Relaxed structures from a DFT study of these cases:
- C in place of one Mo atom in the top plane of the stepped Mo(321) surface
- C in place of one Mo atom 0.7 Å below the stepped Mo(321) surface
- C in place of one Mo atom 2.3 Å below the stepped Mo(321) surface
- C in place of one Mo atom 4.0 Å below the stepped Mo(321) surface

They can include metastable forms, forms that only their symmetry keeps from distorting, and reference structures, such as a clean host or a free molecule. Many lattices were held, and may come from another functional. Learned potentials proposed many of the starting structures, and made any amorphous part.

A slab (1 C and 38 Mo atoms), relaxed in rev-vdW-DF2 with the first 12 atoms held:
39
Lattice="8.1806 0 0 -3.6358 6.802 0 0 0 23.6" pbc="T T F"
Mo 0.909 1.943 5.5
Mo 3.636 1.943 5.5
Mo 6.363 1.943 5.5
Mo 0 4.373 6.341
Mo 2.727 4.373 6.341
Mo 5.454 4.373 6.341
Mo 0 0 7.183
Mo 2.727 0 7.183
Mo 5.454 0 7.183
Mo -0.909 2.429 8.025
Mo 1.818 2.429 8.025
Mo 4.545 2.429 8.025
Mo -1.853 4.847 8.812
Mo 0.875 4.848 8.802
Mo 3.605 4.844 8.813
Mo 0.878 0.463 9.682
Mo 3.606 0.474 9.677
Mo 6.333 0.473 9.686
Mo -0.023 2.91 10.504
Mo 2.726 2.903 10.505
Mo 5.45 2.917 10.54
Mo -0.897 5.332 11.401
Mo 4.548 5.335 11.391
Mo 1.823 5.361 11.362
Mo 1.814 0.929 12.223
Mo 4.539 0.967 12.234
Mo 7.27 0.984 12.257
Mo 0.979 3.37 12.922
Mo 3.642 3.394 13.044
Mo -1.81 3.416 13.162
Mo -2.826 5.817 13.901
Mo 2.664 5.818 13.926
Mo -0.071 5.713 13.965
Mo 2.627 1.412 14.604
Mo 5.295 1.395 14.639
Mo -0.147 1.563 14.644
C -0.274 3.71 14.708
Mo 1.753 3.81 15.325
Mo 4.418 3.841 15.355

A slab (1 C and 38 Mo atoms), relaxed in rev-vdW-DF2 with the first 12 atoms held:
39
Lattice="8.1806 0 0 -3.6358 6.802 0 0 0 23.6" pbc="T T F"
Mo 0.909 1.943 5.5
Mo 3.636 1.943 5.5
Mo 6.363 1.943 5.5
Mo 0 4.373 6.341
Mo 2.727 4.373 6.341
Mo 5.454 4.373 6.341
Mo 0 0 7.183
Mo 2.727 0 7.183
Mo 5.454 0 7.183
Mo -0.909 2.429 8.025
Mo 1.818 2.429 8.025
Mo 4.545 2.429 8.025
Mo -1.848 4.841 8.801
Mo 0.877 4.85 8.807
Mo 3.601 4.849 8.812
Mo 0.871 0.462 9.667
Mo 3.628 0.458 9.662
Mo 6.337 0.475 9.697
Mo -0.018 2.901 10.538
Mo 2.708 2.936 10.513
Mo 5.44 2.9 10.529
Mo -0.901 5.304 11.377
Mo 1.82 5.352 11.392
Mo 4.552 5.354 11.391
Mo 1.925 0.939 12.058
Mo 4.561 0.978 12.238
Mo 7.312 0.979 12.331
Mo 3.608 3.408 13.053
Mo 6.32 3.402 13.082
Mo 0.84 3.279 13.157
C 0.662 1.225 13.806
Mo -0.122 5.821 13.925
Mo 2.58 5.8 13.9
Mo -2.808 5.937 13.908
Mo 5.308 1.444 14.603
Mo 2.596 1.492 14.617
Mo 1.766 3.942 15.398
Mo 4.473 3.902 15.365
Mo -1.038 3.984 15.354

A slab (1 C and 38 Mo atoms), relaxed in rev-vdW-DF2 with the first 12 atoms held:
39
Lattice="8.1806 0 0 -3.6358 6.802 0 0 0 23.6" pbc="T T F"
Mo 0.909 1.943 5.5
Mo 3.636 1.943 5.5
Mo 6.363 1.943 5.5
Mo 0 4.373 6.341
Mo 2.727 4.373 6.341
Mo 5.454 4.373 6.341
Mo 0 0 7.183
Mo 2.727 0 7.183
Mo 5.454 0 7.183
Mo -0.909 2.429 8.025
Mo 1.818 2.429 8.025
Mo 4.545 2.429 8.025
Mo -1.847 4.845 8.803
Mo 0.883 4.847 8.805
Mo 3.603 4.851 8.81
Mo 0.878 0.469 9.695
Mo 3.61 0.469 9.68
Mo 6.34 0.469 9.684
Mo -0.02 2.9 10.544
Mo 2.705 2.903 10.524
Mo 5.441 2.907 10.495
Mo 1.83 5.34 11.381
Mo -0.88 5.354 11.359
Mo 4.534 5.364 11.353
Mo 1.854 0.939 12.242
Mo 4.592 0.955 12.211
Mo 7.33 0.997 12.351
Mo 6.242 3.531 12.933
Mo 3.615 3.359 13.02
Mo 0.875 3.312 13.13
Mo 2.678 5.736 13.887
Mo -2.723 5.812 13.9
Mo -0.046 5.797 13.953
C -0.715 2.149 14.119
Mo 5.47 1.435 14.591
Mo 2.767 1.453 14.608
Mo 4.54 3.83 15.345
Mo -0.915 3.752 15.351
Mo 1.893 3.839 15.393

A slab (1 C and 38 Mo atoms), relaxed in rev-vdW-DF2 with the first 12 atoms held:
39
Lattice="8.1806 0 0 -3.6358 6.802 0 0 0 23.6" pbc="T T F"
Mo 0.909 1.943 5.5
Mo 3.636 1.943 5.5
Mo 6.363 1.943 5.5
Mo 0 4.373 6.341
Mo 2.727 4.373 6.341
Mo 5.454 4.373 6.341
Mo 0 0 7.183
Mo 2.727 0 7.183
Mo 5.454 0 7.183
Mo -0.909 2.429 8.025
Mo 1.818 2.429 8.025
Mo 4.545 2.429 8.025
Mo -1.85 4.843 8.818
Mo 3.612 4.845 8.803
Mo 0.874 4.854 8.801
Mo 0.876 0.468 9.694
Mo 3.605 0.476 9.685
Mo 6.339 0.476 9.691
Mo -0.013 2.916 10.505
Mo 2.728 2.904 10.507
Mo 5.461 2.916 10.541
Mo 1.837 5.356 11.329
Mo -0.92 5.357 11.407
Mo 4.549 5.353 11.381
Mo 4.55 0.926 12.224
Mo 1.812 0.994 12.24
Mo 7.286 0.978 12.28
Mo 3.669 3.35 13.025
Mo 0.892 3.437 12.958
Mo -1.803 3.403 13.057
Mo 2.584 5.593 13.886
Mo -0.08 5.808 13.898
Mo -2.822 5.899 13.91
C 7.317 0.338 14.566
Mo 2.735 1.447 14.643
Mo 5.433 1.429 14.593
Mo 0.107 2.018 14.81
Mo 4.595 3.775 15.364
Mo 2.093 3.739 15.53

A slab (1 C and 38 Mo atoms), relaxed in rev-vdW-DF2 with the first 12 atoms held:
39
Lattice="8.1806 0 0 -3.6358 6.802 0 0 0 23.6" pbc="T T F"
Mo 0.909 1.943 5.5
Mo 3.636 1.943 5.5
Mo 6.363 1.943 5.5
Mo 0 4.373 6.341
Mo 2.727 4.373 6.341
Mo 5.454 4.373 6.341
Mo 0 0 7.183
Mo 2.727 0 7.183
Mo 5.454 0 7.183
Mo -0.909 2.429 8.025
Mo 1.818 2.429 8.025
Mo 4.545 2.429 8.025
Mo -1.858 4.843 8.827
Mo 3.597 4.842 8.811
Mo 0.873 4.868 8.802
Mo 0.877 0.439 9.695
Mo 3.588 0.476 9.687
Mo 6.322 0.481 9.691
Mo 0.067 2.899 10.398
Mo 2.736 2.913 10.513
Mo 5.453 2.928 10.588
Mo 1.803 5.372 11.369
Mo 4.483 5.374 11.393
Mo -0.965 5.261 11.479
C -1.189 3.226 12.098
Mo 4.458 0.937 12.232
Mo 1.768 0.95 12.232
Mo 7.184 1.11 12.312
Mo 0.917 3.375 12.962
Mo 3.666 3.404 13.072
Mo 2.618 5.816 13.912
Mo -2.893 5.88 13.913
Mo -0.107 5.85 13.993
Mo -1.52 3.549 14.107
Mo 2.566 1.463 14.642
Mo 5.233 1.334 14.667
Mo -0.14 1.368 14.74
Mo 1.657 3.805 15.286
Mo 4.323 3.845 15.4

A slab (1 C and 38 Mo atoms), relaxed in rev-vdW-DF2 with the first 12 atoms held:
39
Lattice="8.1806 0 0 -3.6358 6.802 0 0 0 23.6" pbc="T T F"
Mo 0.909 1.943 5.5
Mo 3.636 1.943 5.5
Mo 6.363 1.943 5.5
Mo 0 4.373 6.341
Mo 2.727 4.373 6.341
Mo 5.454 4.373 6.341
Mo 0 0 7.183
Mo 2.727 0 7.183
Mo 5.454 0 7.183
Mo -0.909 2.429 8.025
Mo 1.818 2.429 8.025
Mo 4.545 2.429 8.025
Mo -1.85 4.842 8.821
Mo 0.87 4.847 8.815
Mo 3.603 4.839 8.793
Mo 0.902 0.471 9.67
Mo 3.619 0.455 9.681
Mo 6.315 0.487 9.67
Mo 0.023 2.873 10.525
Mo 2.747 2.897 10.506
Mo 5.467 2.918 10.567
Mo 4.449 5.464 11.279
Mo 1.819 5.313 11.375
Mo -0.924 5.239 11.459
Mo 1.852 0.943 12.216
Mo 4.554 0.882 12.225
Mo 7.268 1.003 12.253
C 5.682 4.117 12.349
Mo 1.028 3.339 13.025
Mo 3.825 3.355 13.06
Mo -2.777 5.812 13.845
Mo 2.719 5.757 13.923
Mo -1.457 3.482 14.006
Mo 0.012 5.757 13.981
Mo -0.05 1.332 14.643
Mo 5.334 1.262 14.666
Mo 2.695 1.378 14.65
Mo 1.931 3.741 15.328
Mo 4.47 3.795 15.45

A slab (1 C and 38 Mo atoms), relaxed in rev-vdW-DF2 with the first 12 atoms held:
39
Lattice="8.1806 0 0 -3.6358 6.802 0 0 0 23.6" pbc="T T F"
Mo 0.909 1.943 5.5
Mo 3.636 1.943 5.5
Mo 6.363 1.943 5.5
Mo 0 4.373 6.341
Mo 2.727 4.373 6.341
Mo 5.454 4.373 6.341
Mo 0 0 7.183
Mo 2.727 0 7.183
Mo 5.454 0 7.183
Mo -0.909 2.429 8.025
Mo 1.818 2.429 8.025
Mo 4.545 2.429 8.025
Mo 0.878 4.847 8.802
Mo 3.603 4.842 8.82
Mo -1.868 4.859 8.83
Mo 0.874 0.465 9.676
Mo 3.607 0.458 9.672
Mo 6.339 0.464 9.66
Mo -0.024 2.917 10.498
Mo 2.719 2.918 10.484
Mo 5.435 2.908 10.516
Mo -0.911 5.342 11.353
Mo 1.883 5.363 11.389
Mo 7.278 0.86 12.198
Mo 1.815 0.967 12.173
Mo 4.53 0.964 12.205
C 3.679 5.573 12.476
Mo 0.873 3.38 13.015
Mo 6.34 3.389 12.986
Mo 3.63 3.519 12.955
Mo -2.846 5.817 13.747
Mo -0.078 5.811 13.888
Mo 2.522 5.87 14.226
Mo -0.135 1.409 14.622
Mo 2.605 1.435 14.591
Mo 5.295 1.536 14.623
Mo -0.985 3.871 15.323
Mo 4.439 3.857 15.333
Mo 1.693 3.733 15.396

A slab (1 C and 38 Mo atoms), relaxed in rev-vdW-DF2 with the first 12 atoms held:
39
Lattice="8.1806 0 0 -3.6358 6.802 0 0 0 23.6" pbc="T T F"
Mo 0.909 1.943 5.5
Mo 3.636 1.943 5.5
Mo 6.363 1.943 5.5
Mo 0 4.373 6.341
Mo 2.727 4.373 6.341
Mo 5.454 4.373 6.341
Mo 0 0 7.183
Mo 2.727 0 7.183
Mo 5.454 0 7.183
Mo -0.909 2.429 8.025
Mo 1.818 2.429 8.025
Mo 4.545 2.429 8.025
Mo -1.818 4.812 8.821
Mo 0.902 4.833 8.813
Mo 3.638 4.866 8.923
Mo 6.206 0.614 9.581
Mo 0.833 0.353 9.745
Mo 3.585 0.424 9.688
Mo 2.721 2.828 10.532
Mo 0.003 2.869 10.523
Mo 5.437 2.931 10.54
C 3.818 6.07 10.683
Mo -0.862 5.296 11.381
Mo 1.96 5.306 11.369
Mo 7.339 0.79 12.164
Mo 1.868 0.871 12.239
Mo 4.608 0.911 12.216
Mo -1.777 3.343 13.017
Mo 0.939 3.317 13.047
Mo 3.674 3.332 13.036
Mo 0.025 5.749 13.911
Mo 2.753 5.722 13.929
Mo -2.671 5.775 13.9
Mo -0.016 1.358 14.639
Mo 2.725 1.404 14.615
Mo 5.462 1.367 14.605
Mo 4.579 3.798 15.327
Mo -0.912 3.773 15.357
Mo 1.826 3.781 15.375
